Relaxed structures from a DFT study of these cases:
- an O vacancy near the interface of amorphous HfO2 on amorphous InGaZn4O7
- an O vacancy with added N near the interface of amorphous HfO2 on amorphous InGaZn4O7

They can include metastable forms and reference structures, such as a clean host or a free molecule. Learned potentials proposed many of the starting structures, and made any amorphous part.

A periodic cell (Ga11Hf40In11NO156Zn44, charge +3, net moment 2 μB), relaxed in r2SCAN:
263
Lattice="11 0 0 0 11 0 0 0 26.5684" pbc="T T T"
O 4.468 8.591 0.106
O 10.978 7.223 0.488
O 3.017 6.42 0.619
In 1.476 2.599 0.832
Zn 7.42 7.107 1.049
O 6.849 9 0.971
O 1.979 9.948 1.214
N 9.674 9.905 1.157
O 6.246 5.563 1.254
Zn 5.578 1.953 1.402
Zn 0.363 10.968 1.44
O 1.31 4.541 1.481
Zn 3.004 8.305 1.471
O 5.311 0.049 1.582
In 7.604 10.788 1.799
Zn 4.465 5.846 1.998
Zn 3.428 0.059 2.139
O 10.862 1.714 2.097
Zn 10.218 7.723 2.207
O 2.616 1.832 2.444
O 7.668 1.688 2.515
O 5.209 3.478 2.463
Zn 5.681 8.889 2.614
O 8.934 4.208 2.681
Zn 6.937 4.346 2.662
O 8.441 7.275 2.748
Ga 9.282 2.449 2.889
O 4.267 7.711 2.87
Zn 1.455 5.189 3.256
O 3.414 5.417 3.639
O 0.104 6.526 3.645
O 6.981 9.922 3.687
Zn 0.985 1.886 3.774
In 3.695 3.231 3.798
O 10.304 9.204 3.876
O 3.941 10.568 3.98
In 8.992 5.743 4.162
Zn 5.71 0.23 4.419
O 1.699 3.547 4.466
O 2.194 8.361 4.512
O 9.965 1.896 4.577
O 7.046 4.889 4.588
Zn 8.287 8.794 4.585
Ga 3.59 7.012 4.657
Ga 0.413 7.975 4.772
Zn 10.183 10.955 4.768
O 5.03 2.08 4.992
O 1.26 0.31 5.096
Ga 2.721 10.027 5.177
Zn 6.394 3.363 5.484
O 8.274 7.209 5.67
O 5.059 7.399 5.69
O 10.046 4.985 5.87
Zn 1.039 4.723 5.964
Zn 6.509 6.144 6.106
O 8.88 10.35 6.076
Zn 9.567 3.096 6.169
O 2.397 6.124 6.246
O 5.99 10.868 6.394
O 0.097 7.948 6.567
Ga 1.174 1.378 6.659
O 7.768 2.421 6.723
Zn 5.364 8.99 6.746
Zn 4.678 1.355 6.767
Ga 7.692 0.501 6.918
O 0.471 3.032 6.95
O 5.334 4.493 6.856
O 3.288 9.476 6.87
In 9.462 6.588 7.343
O 2.854 1.124 7.361
Zn 10.239 9.583 7.394
Zn 3.713 5.311 7.488
Zn 1.996 7.686 7.564
O 0.032 0.368 7.694
O 7.612 5.537 7.94
O 6.358 8.347 8.331
In 6.569 3.671 8.419
O 5.224 2.033 8.508
Ga 2.682 10.473 8.452
O 7.722 0.279 8.728
O 10.675 5.565 8.737
O 9.401 8.396 8.735
Zn 0.651 3.894 8.759
O 3.48 6.92 8.84
O 1.418 9.144 8.796
O 2.615 4.166 8.867
Zn 3.317 2.379 9.217
Zn 4.65 8.363 9.434
Ga 0.246 0.938 9.452
Zn 5.785 0.54 9.58
In 6.752 6.464 9.599
O 4.221 10.263 9.557
O 2.06 0.794 9.8
In 7.715 9.352 9.786
O 10.734 2.611 9.886
O 5.346 4.907 9.996
In 10.93 8.94 10.301
Zn 8.288 1.387 10.408
O 7.378 3.143 10.394
In 3.291 5.509 10.435
O 10.115 10.881 10.382
Ga 10.293 5.909 10.479
O 6.077 8.01 10.84
O 8.438 6.124 10.875
O 0.572 7.115 11.031
O 6.932 0.004 11.079
O 4.05 2.138 11.052
Zn 5.584 3.369 11.345
In 3.38 0.03 11.491
O 8.938 8.864 11.492
Zn 8.424 4.277 11.649
O 10.431 4.569 11.762
Zn 10.813 2.643 11.851
O 1.635 9.829 11.884
O 2.284 4.605 12.082
O 3.733 6.9 12.073
Zn 2.102 7.977 12.085
Zn 9.359 10.644 12.219
O 9.102 1.635 12.27
Zn 2.759 2.687 12.471
Zn 8.267 7.386 12.536
Ga 5.179 7.985 12.533
O 4.717 9.766 12.54
Zn 6.375 10.795 12.923
O 5.157 4.039 13.129
Zn 0.594 5.519 13.065
O 1.012 1.82 13.153
O 6.503 7.048 13.439
O 3.738 0.979 13.454
Zn 3.537 5.196 13.539
Zn 1.046 10.835 13.547
O 8.191 4.134 13.581
O 1.381 7.251 13.714
O 6.555 1.627 13.751
Ga 8.277 2.296 13.832
O 10.215 10.035 13.843
O 9.546 6.695 13.852
Zn 6.471 5.083 14.037
Zn 10.709 8.178 14.28
O 7.159 9.614 14.275
O 3.002 3.256 14.449
Zn 4.062 10.354 14.629
Hf 4.851 2.269 14.668
O 0.005 4.36 14.674
O 4.482 8.37 14.748
O 2.086 9.997 15.001
O 9.302 1.527 15.144
Hf 1.174 2.804 15.084
Hf 9.298 5.307 15.328
O 3.148 5.917 15.317
Hf 8.74 10.372 15.35
Hf 2.538 7.848 15.36
Hf 6.497 7.887 15.512
O 7.292 5.948 15.634
O 5.246 3.859 15.939
O 4.785 0.752 16.041
O 0.615 7.934 16.097
O 8.46 8.384 16.092
O 8.259 3.797 16.237
O 0.836 1.289 16.285
O 7.557 0.468 16.576
O 10.266 10.045 16.584
O 1.98 3.525 16.857
Hf 3.545 4.798 16.965
O 5.319 6.535 16.983
O 5.87 9.085 17.047
Hf 1.299 10.369 16.993
O 9.816 6.045 17.138
Hf 8.804 2.079 17.181
O 2.852 8.776 17.201
Hf 6.663 4.704 17.368
Hf 10.077 8.063 17.391
Hf 5.849 0.055 17.682
O 10.304 3.512 18.049
Hf 4.439 7.92 18.183
O 10.127 1.019 18.349
O 7.279 2.813 18.292
O 3 6.195 18.322
O 2.052 0.566 18.407
Hf 0.995 2.266 18.37
O 4.922 4.239 18.437
O 0.315 9.36 18.623
O 7.706 5.823 18.772
O 8.758 8.629 18.898
O 7.457 0.188 19.043
O 4.649 9.867 18.984
O 5.119 1.453 19.217
Hf 9.614 5.09 19.155
O 2.293 3.698 19.339
O 0.351 6.795 19.362
Hf 9.358 10.573 19.535
O 5.628 7.38 19.802
Hf 4.21 3.19 20.005
Hf 1.896 5.602 20.043
Hf 7.665 7.599 20.216
Hf 7.193 1.925 20.267
O 8.637 3.598 20.349
Hf 1.12 8.701 20.323
O 0.566 1.996 20.464
O 2.812 7.514 20.579
Hf 4.34 10.913 20.608
O 10.932 4.625 20.745
O 8.949 1.039 20.879
O 9.042 6.4 20.923
O 2.411 10.173 21.041
O 10.927 10.319 21.008
O 5.911 3.364 21.078
O 3.369 1.652 21.176
O 3.599 4.931 21.233
O 8.368 9.48 21.281
O 6.142 0.482 21.448
Hf 9.96 2.684 21.527
Hf 4.704 7.308 21.641
Hf 1.576 0.881 21.797
O 4.782 9.364 21.888
O 0.182 8.005 22.038
O 6.747 7.912 22.114
O 1.437 5.815 22.332
Hf 10.257 5.772 22.398
O 5.789 5.831 22.63
O 7.881 2.482 22.681
Hf 9.87 9.909 22.716
Hf 6.638 9.969 22.667
O 1.796 2.92 22.94
Hf 6.543 3.993 22.927
O 10.815 1.06 22.958
Hf 2.909 4.488 23.11
O 10.364 3.842 23.201
O 8.338 5.415 23.41
O 3.595 7.336 23.362
Hf 1.558 7.551 23.511
O 4.628 3.405 23.584
O 8.921 8.188 23.634
O 8.311 10.819 23.616
O 2.345 0.48 23.819
Hf 7.123 6.999 23.991
O 5.732 0.528 24.241
O 0.23 9.376 24.29
O 0.015 6.52 24.438
Hf 0.457 2.345 24.526
O 6.175 8.853 24.5
Hf 7.744 1.478 24.65
Hf 4.059 1.786 24.773
O 2.485 5.628 24.802
O 7.189 3.539 24.949
Zn 9.156 4.112 24.878
O 9.525 2.07 25.161
O 5.665 6.086 25.199
O 2.228 8.333 25.286
Hf 9.899 7.93 25.366
Hf 1.943 10.357 25.445
O 2.355 2.747 25.496
Hf 3.986 7.108 25.456
O 0.051 4.061 25.765
O 8.26 6.951 25.835
O 3.771 0.069 25.942
Hf 5.66 10.143 26.043
O 0.746 0.822 26.174
Zn 5.96 4.398 26.23
O 5.031 2.648 26.264
O 7.281 0.438 26.354
Hf 1.132 5.664 26.399
O 9.561 9.752 26.495

A periodic cell (Ga11Hf40In11NO156Zn44, charge +1), relaxed in r2SCAN:
263
Lattice="11 0 0 0 11 0 0 0 26.5684" pbc="T T T"
O 4.449 8.59 0.091
O 10.911 6.955 0.494
O 3.038 6.428 0.611
In 1.55 2.587 0.853
O 6.853 8.975 0.887
Zn 7.39 7.109 1.108
N 9.959 9.626 1.199
O 2.01 10.034 1.205
O 6.218 5.551 1.286
Zn 5.95 1.795 1.404
Zn 2.968 8.361 1.425
O 1.388 4.522 1.486
Zn 0.278 10.96 1.532
O 5.244 10.962 1.52
In 8.067 10.549 1.604
Zn 4.476 6.008 1.964
Zn 3.427 0.11 2.146
O 10.929 1.781 2.137
Zn 10.201 7.872 2.137
O 7.808 1.495 2.332
O 2.661 1.87 2.485
O 5.386 3.278 2.496
Zn 5.63 9.131 2.506
O 8.908 4.178 2.699
Zn 6.932 4.377 2.7
Ga 9.29 2.419 2.844
O 8.444 7.272 2.786
O 4.276 7.83 2.846
Zn 1.499 5.243 3.237
O 3.49 5.465 3.606
O 0.132 6.578 3.622
O 7.077 9.981 3.586
In 3.775 3.256 3.731
Zn 1.014 1.948 3.797
O 10.257 9.243 4.015
O 4.003 10.614 4
In 9.042 5.751 4.141
Zn 5.815 0.26 4.377
O 1.771 3.605 4.459
O 2.206 8.406 4.535
Zn 8.258 8.733 4.468
O 9.941 1.926 4.58
O 7.078 4.917 4.619
Ga 3.638 7.09 4.601
Zn 10.134 0.002 4.79
Ga 0.417 8.006 4.779
O 5.06 2.101 5.014
O 1.3 0.362 5.097
Ga 2.756 10.077 5.172
Zn 6.389 3.401 5.5
O 8.283 7.23 5.683
O 5.073 7.439 5.694
Zn 1.069 4.743 5.943
O 10.073 5.008 5.866
Zn 6.532 6.185 6.099
Zn 9.57 3.124 6.153
O 8.886 10.432 6.157
O 2.409 6.148 6.251
O 6.012 10.894 6.382
O 0.118 7.959 6.591
Ga 1.201 1.393 6.664
Zn 5.385 9.03 6.743
Zn 4.685 1.355 6.759
O 7.774 2.472 6.766
O 0.482 3.043 6.935
O 5.359 4.544 6.881
O 3.303 9.529 6.881
Ga 7.684 0.552 6.963
In 9.477 6.612 7.338
O 2.872 1.171 7.411
Zn 10.212 9.592 7.379
Zn 3.72 5.338 7.479
Zn 2.005 7.702 7.555
O 0.118 0.332 7.712
O 7.638 5.56 7.973
O 6.359 8.38 8.348
In 6.59 3.69 8.426
O 5.242 2.054 8.503
Ga 2.675 10.494 8.468
Zn 0.657 3.916 8.737
O 10.69 5.593 8.741
O 7.697 0.312 8.772
O 3.501 6.93 8.844
O 9.413 8.417 8.76
O 1.474 9.123 8.846
O 2.619 4.18 8.879
Zn 3.329 2.39 9.21
Zn 4.643 8.391 9.441
Ga 0.244 0.951 9.454
Zn 5.744 0.583 9.637
In 6.744 6.492 9.604
O 4.205 10.282 9.594
O 2.049 0.805 9.839
O 10.691 2.626 9.824
In 7.717 9.379 9.802
O 5.353 4.925 10.03
In 10.959 8.965 10.317
Zn 8.263 1.385 10.438
O 7.372 3.152 10.414
In 3.296 5.535 10.443
O 10.11 10.899 10.389
Ga 10.283 5.941 10.474
O 8.432 6.149 10.884
O 6.053 8.021 10.856
O 4.083 2.116 11.04
O 6.9 0.007 11.108
O 0.549 7.13 11.076
Zn 5.577 3.381 11.358
In 3.325 0.001 11.525
O 8.936 8.89 11.508
Zn 8.415 4.298 11.641
O 10.415 4.575 11.733
Zn 10.774 2.652 11.782
O 1.582 9.811 11.931
O 2.284 4.603 12.066
O 3.71 6.897 12.106
Zn 2.07 7.972 12.173
Zn 9.414 10.651 12.247
O 9.086 1.624 12.29
Zn 2.748 2.682 12.398
Zn 8.283 7.41 12.549
Ga 5.168 7.962 12.56
O 4.693 9.745 12.591
Zn 6.366 10.782 12.945
O 1.016 1.83 12.988
Zn 0.578 5.463 13.064
O 5.138 4.021 13.161
O 6.53 7.041 13.427
O 3.7 0.952 13.457
O 8.172 4.122 13.566
Zn 3.49 5.144 13.587
Zn 1.04 10.877 13.691
O 6.532 1.621 13.778
O 1.38 7.139 13.774
Ga 8.258 2.286 13.851
O 9.533 6.683 13.875
O 10.198 9.997 13.886
Zn 6.465 5.099 13.978
Zn 10.732 8.142 14.304
O 7.126 9.596 14.301
O 2.952 3.224 14.402
O 10.936 4.285 14.635
Zn 4.069 10.275 14.605
Hf 4.802 2.234 14.673
O 4.5 8.235 14.752
O 2.168 9.757 14.899
Hf 1.133 2.705 14.983
O 9.29 1.528 15.171
Hf 9.268 5.266 15.316
O 3.107 5.774 15.409
Hf 2.566 7.73 15.416
Hf 8.713 10.336 15.37
Hf 6.477 7.849 15.547
O 7.247 5.904 15.613
O 0.958 0.894 15.668
O 4.753 0.69 16.026
O 5.118 3.774 16.02
O 0.622 7.975 16.138
O 8.443 8.35 16.11
O 8.19 3.771 16.227
O 7.509 0.465 16.553
O 10.209 10.015 16.638
O 1.853 3.301 16.814
Hf 1.28 10.27 16.869
O 5.354 6.554 17.026
Hf 3.401 4.627 17.063
O 9.8 6.021 17.108
O 5.849 9.081 17.068
Hf 8.722 2.071 17.197
O 2.86 8.746 17.21
Hf 6.597 4.715 17.364
Hf 10.069 8.027 17.435
Hf 5.814 0.044 17.681
O 10.258 3.508 18.034
O 1.928 0.627 18.176
Hf 4.421 7.892 18.222
O 10.132 1.034 18.293
O 7.226 2.832 18.313
O 2.962 6.178 18.293
Hf 0.905 2.282 18.494
O 4.882 4.256 18.479
O 0.307 9.37 18.638
O 7.682 5.811 18.748
O 8.742 8.637 18.906
O 7.465 0.221 19.015
O 4.61 9.874 18.995
O 5.089 1.454 19.226
O 2.307 3.749 19.233
Hf 9.576 5.091 19.153
O 0.311 6.793 19.292
Hf 9.362 10.578 19.523
O 5.621 7.392 19.84
Hf 4.2 3.203 20.048
Hf 1.857 5.623 20.057
Hf 7.188 1.94 20.286
O 8.636 3.602 20.343
Hf 7.651 7.628 20.254
Hf 1.103 8.72 20.331
O 0.572 2.008 20.502
O 2.813 7.522 20.533
Hf 4.336 10.934 20.619
O 10.939 4.642 20.723
O 8.956 1.059 20.845
O 9.013 6.39 20.904
O 2.397 10.193 21.04
O 10.91 10.327 21.018
O 5.906 3.395 21.081
O 3.326 1.659 21.176
O 3.551 4.894 21.23
O 8.349 9.479 21.269
O 6.141 0.498 21.449
Hf 9.941 2.705 21.571
Hf 4.683 7.342 21.68
Hf 1.554 0.866 21.885
O 4.79 9.391 21.877
O 0.124 7.938 21.965
O 6.744 7.908 22.15
O 1.45 5.844 22.312
Hf 10.252 5.818 22.4
O 7.861 2.513 22.658
O 5.681 5.848 22.679
Hf 9.849 9.897 22.733
Hf 6.619 9.985 22.705
O 10.748 1.109 22.943
O 1.72 2.948 22.912
Hf 6.519 4.026 22.951
Hf 2.881 4.463 23.125
O 10.32 3.903 23.195
O 8.277 5.452 23.382
O 3.559 7.535 23.382
Hf 1.517 7.607 23.534
O 4.612 3.375 23.583
O 8.298 10.857 23.586
O 8.924 8.244 23.725
O 2.206 0.612 23.895
O 0.456 9.45 23.995
Hf 7.115 7.021 24.062
O 5.738 0.525 24.231
O 10.979 6.552 24.391
O 6.14 8.855 24.499
Hf 0.482 2.324 24.556
Hf 7.73 1.486 24.66
O 2.505 5.67 24.745
Hf 4.048 1.777 24.842
Zn 9.161 4.119 24.874
O 7.184 3.558 24.952
O 9.517 2.075 25.138
O 5.637 6.077 25.238
Hf 3.966 7.142 25.432
O 2.085 8.265 25.413
O 2.419 2.879 25.487
Hf 9.884 7.891 25.509
Hf 1.774 10.326 25.522
O 0.054 4.047 25.737
O 3.701 10.993 25.833
O 8.217 6.919 25.883
Hf 5.63 10.155 26.069
O 0.789 0.969 26.219
O 7.303 0.418 26.341
O 5.108 2.545 26.318
Zn 5.926 4.362 26.273
O 10.327 9.676 26.314
Hf 1.172 5.606 26.383

A periodic cell (Ga11Hf40In11NO156Zn44, charge +3), relaxed in r2SCAN:
263
Lattice="11 0 0 0 11 0 0 0 26.5684" pbc="T T T"
O 4.455 8.592 0.075
O 9.473 9.44 0.256
O 0.055 7.112 0.417
O 3.066 6.371 0.582
In 1.446 2.57 0.847
Zn 7.369 7.133 0.996
O 6.796 9.001 1.016
O 6.255 5.557 1.232
O 2.038 9.93 1.201
N 9.639 10.142 1.241
Zn 5.618 2.007 1.446
O 1.316 4.529 1.476
Zn 3.037 8.271 1.466
Zn 0.406 10.907 1.478
O 5.323 0.103 1.575
In 7.589 10.813 1.842
Zn 4.459 5.767 2.004
Zn 10.156 7.14 2.036
Zn 3.454 0.065 2.132
O 10.838 1.71 2.11
O 2.598 1.818 2.461
O 7.604 1.773 2.495
O 5.151 3.554 2.463
O 8.944 4.246 2.703
Zn 6.934 4.368 2.658
O 8.429 7.198 2.707
Zn 5.691 8.851 2.674
Ga 9.255 2.471 2.881
O 4.268 7.672 2.871
Zn 1.443 5.158 3.263
O 3.376 5.412 3.658
O 0.083 6.49 3.665
O 6.958 9.93 3.722
Zn 0.953 1.885 3.772
In 3.661 3.224 3.81
O 10.213 9.29 3.908
O 3.93 10.544 3.976
In 8.921 5.745 4.233
Zn 5.678 0.229 4.439
O 1.666 3.537 4.487
O 2.146 8.372 4.483
O 9.914 1.931 4.586
O 6.989 4.897 4.593
Ga 3.548 7.018 4.65
Ga 0.342 8.03 4.694
Zn 8.298 8.864 4.655
Zn 10.145 0.011 4.798
O 5.005 2.082 4.993
O 1.246 0.335 5.102
Ga 2.685 10.03 5.163
Zn 6.357 3.371 5.497
O 8.22 7.236 5.682
O 5.011 7.414 5.695
O 10.005 5 5.906
Zn 1.002 4.745 5.969
Zn 6.457 6.16 6.128
O 8.85 10.382 6.116
Zn 9.538 3.107 6.192
O 2.364 6.138 6.251
O 5.958 10.881 6.415
O 0.054 7.97 6.512
Ga 1.162 1.405 6.66
O 7.733 2.442 6.741
Zn 4.654 1.369 6.777
Zn 5.327 9.002 6.753
Ga 7.655 0.524 6.943
O 5.303 4.507 6.865
O 3.251 9.489 6.861
O 0.445 3.052 6.958
O 2.835 1.146 7.374
In 9.437 6.622 7.353
Zn 10.247 9.598 7.394
Zn 3.681 5.329 7.492
Zn 1.96 7.704 7.533
O 0.017 0.393 7.691
O 7.587 5.556 7.943
O 6.336 8.36 8.332
In 6.547 3.688 8.427
Ga 2.654 10.483 8.449
O 5.206 2.049 8.514
O 7.696 0.3 8.748
O 10.661 5.591 8.739
O 9.385 8.413 8.732
Zn 0.63 3.915 8.764
O 3.451 6.938 8.841
O 1.376 9.156 8.768
O 2.594 4.178 8.872
Zn 3.293 2.389 9.219
Zn 4.631 8.37 9.437
Ga 0.227 0.954 9.451
Zn 5.758 0.555 9.593
In 6.736 6.477 9.609
O 4.196 10.27 9.552
O 2.039 0.799 9.805
In 7.696 9.367 9.788
O 10.719 2.627 9.889
O 5.329 4.921 10
In 10.915 8.951 10.302
Zn 8.264 1.4 10.419
O 7.363 3.16 10.399
In 3.274 5.524 10.434
O 10.1 10.89 10.379
Ga 10.282 5.923 10.483
O 6.061 8.025 10.844
O 8.427 6.135 10.879
O 4.039 2.144 11.049
O 0.561 7.129 11.036
O 6.91 0.015 11.087
Zn 5.57 3.38 11.344
In 3.368 0.038 11.49
O 8.924 8.876 11.49
Zn 8.416 4.288 11.651
O 10.424 4.58 11.762
Zn 10.806 2.654 11.853
O 1.626 9.835 11.88
O 2.277 4.614 12.082
O 3.727 6.907 12.076
Zn 2.097 7.986 12.083
Zn 9.353 10.654 12.217
O 9.095 1.643 12.269
Zn 2.754 2.696 12.47
Zn 8.264 7.396 12.539
Ga 5.17 7.993 12.543
O 4.705 9.775 12.543
Zn 6.367 10.802 12.93
O 5.155 4.046 13.128
Zn 0.595 5.525 13.062
O 1.008 1.829 13.151
O 6.5 7.049 13.437
O 3.735 0.99 13.452
Zn 3.537 5.204 13.535
Zn 1.045 10.844 13.545
O 8.193 4.141 13.583
O 1.384 7.255 13.714
O 6.556 1.634 13.755
Ga 8.277 2.304 13.835
O 9.548 6.703 13.85
O 10.217 10.04 13.836
Zn 6.471 5.083 14.041
Zn 10.715 8.184 14.275
O 7.163 9.616 14.268
O 3.004 3.266 14.444
Zn 4.063 10.361 14.625
Hf 4.851 2.275 14.666
O 0.01 4.368 14.67
O 4.488 8.372 14.739
O 2.091 10.001 14.994
O 9.312 1.532 15.138
Hf 1.178 2.812 15.082
Hf 9.307 5.315 15.328
O 3.154 5.923 15.317
Hf 8.745 10.377 15.342
Hf 2.545 7.853 15.356
Hf 6.505 7.888 15.505
O 7.304 5.952 15.632
O 5.256 3.867 15.933
O 4.789 0.756 16.037
O 0.623 7.945 16.094
O 8.468 8.388 16.083
O 8.273 3.801 16.234
O 0.847 1.292 16.28
O 7.563 0.476 16.564
O 10.27 10.052 16.577
O 1.991 3.531 16.853
Hf 3.557 4.804 16.961
O 5.332 6.54 16.974
O 5.878 9.091 17.034
Hf 1.306 10.372 16.986
O 9.831 6.051 17.139
Hf 8.817 2.08 17.177
O 2.863 8.778 17.196
Hf 6.679 4.707 17.365
Hf 10.082 8.07 17.382
Hf 5.861 0.059 17.673
O 10.318 3.513 18.042
Hf 4.457 7.925 18.174
O 10.143 1.022 18.342
O 7.293 2.816 18.287
O 3.02 6.201 18.323
O 2.066 0.566 18.398
Hf 1.01 2.267 18.365
O 4.939 4.243 18.428
O 0.323 9.365 18.615
O 7.721 5.82 18.773
O 8.771 8.629 18.891
O 7.475 0.186 19.03
O 4.664 9.868 18.976
O 5.137 1.45 19.207
Hf 9.625 5.082 19.156
O 2.312 3.695 19.332
O 0.383 6.809 19.379
Hf 9.378 10.571 19.528
O 5.657 7.389 19.788
Hf 4.232 3.184 19.99
Hf 1.914 5.6 20.039
Hf 7.692 7.603 20.218
Hf 7.211 1.92 20.26
O 8.651 3.596 20.345
Hf 1.146 8.706 20.313
O 0.586 1.992 20.456
O 2.83 7.508 20.6
Hf 4.363 10.912 20.604
O 10.947 4.618 20.735
O 8.966 1.036 20.866
O 9.073 6.405 20.923
O 2.437 10.176 21.032
O 10.945 10.315 20.999
O 5.929 3.354 21.072
O 3.391 1.652 21.171
O 3.635 4.923 21.214
O 8.389 9.479 21.276
O 6.162 0.481 21.443
Hf 9.978 2.676 21.521
Hf 4.744 7.294 21.626
Hf 1.595 0.878 21.788
O 4.805 9.358 21.875
O 6.773 7.912 22.115
O 0.247 8.044 22.062
O 1.468 5.781 22.303
Hf 10.271 5.752 22.406
O 5.829 5.818 22.609
O 7.909 2.471 22.672
Hf 9.892 9.906 22.718
Hf 6.649 9.969 22.669
O 10.821 1.051 22.933
O 1.816 2.89 22.936
Hf 6.575 3.979 22.92
Hf 2.95 4.443 23.074
O 10.39 3.829 23.191
O 8.363 5.394 23.404
O 3.657 7.336 23.351
Hf 1.63 7.496 23.46
O 4.66 3.387 23.584
O 8.974 8.148 23.606
O 8.327 10.801 23.613
O 2.302 0.478 23.842
Hf 7.167 6.996 23.987
O 5.757 0.524 24.241
O 0.059 6.503 24.401
O 0.149 9.451 24.397
Hf 0.494 2.28 24.523
O 6.211 8.848 24.506
Hf 7.759 1.454 24.657
O 2.544 5.602 24.742
Hf 4.088 1.788 24.81
O 7.224 3.521 24.946
Zn 9.19 4.069 24.861
O 9.557 2.029 25.144
O 5.706 6.083 25.185
O 2.222 8.306 25.239
Hf 9.966 7.935 25.341
Hf 4.026 7.1 25.438
O 2.379 2.738 25.522
Hf 1.962 10.33 25.472
O 0.079 4.007 25.748
O 8.297 6.966 25.826
O 3.796 0.062 25.93
Hf 5.685 10.134 26.062
O 0.765 0.801 26.203
Zn 6.001 4.397 26.216
O 7.331 0.398 26.346
O 5.077 2.647 26.275
Hf 1.208 5.58 26.333
